Relaxed structures: GeI2 on WTeSe

In the stack, the two sheets are strained by up to about 3% to share a cell.

The stack (Ge9I18Se13Te13W13), relaxed in r2SCAN+rVV10:
66
Lattice="12.5075 0 0 -6.2537 10.8318 0 0 0 24.587" pbc="T T F"
Te 5.291 0.28 7.02
Te 8.657 1.111 7.022
Te -0.48 1.941 7.02
Te 2.889 2.778 7.02
Te 6.254 3.61 7.021
Te 9.619 4.441 7.016
Te 0.482 5.276 7.01
Te 3.852 6.111 7.017
Te 7.216 6.942 7.021
Te -1.927 7.778 7.013
Te 1.443 8.613 7.014
Te 4.811 9.444 7.023
Te -4.33 10.277 7.023
W -1.444 5.831 8.845
W 1.925 6.668 8.846
W 0.001 0 8.862
W 3.367 0.834 8.859
W 6.733 1.667 8.86
W 10.103 2.497 8.856
W 0.965 3.334 8.851
W 4.333 4.169 8.857
W 7.697 4.996 8.858
W 5.293 7.5 8.859
W -3.85 8.331 8.856
W -0.484 9.166 8.85
W 2.885 9.999 8.858
Se 9.629 4.44 10.447
Se 0.482 5.282 10.434
Se -1.924 7.769 10.442
Se 1.434 8.608 10.444
Se 5.287 0.275 10.457
Se 8.658 1.111 10.459
Se -0.475 1.949 10.454
Se 2.889 2.784 10.454
Se 6.255 3.611 10.463
Se 3.844 6.117 10.45
Se 7.217 6.938 10.458
Se 4.808 9.444 10.461
Se -4.328 10.275 10.461
I 2.392 1.37 14.062
I 6.567 1.377 14.059
I 10.725 1.37 14.063
I 0.306 4.978 14.087
I 4.483 4.975 14.065
I 8.638 4.99 14.069
I -1.771 8.608 14.076
I 2.407 8.593 14.073
I 6.565 8.597 14.059
Ge 0.312 0.169 15.838
Ge 4.482 0.17 15.84
Ge 8.649 0.177 15.839
Ge -1.776 3.779 15.841
Ge 2.4 3.776 15.841
Ge 6.561 3.778 15.84
Ge -3.864 7.389 15.84
Ge 0.31 7.394 15.843
Ge 4.478 7.392 15.839
I 0.308 2.578 17.61
I 4.479 2.579 17.614
I 8.648 2.575 17.613
I -1.774 6.188 17.611
I 2.395 6.188 17.61
I 6.567 6.188 17.612
I -3.86 9.8 17.61
I 0.308 9.797 17.612
I 4.479 9.797 17.61
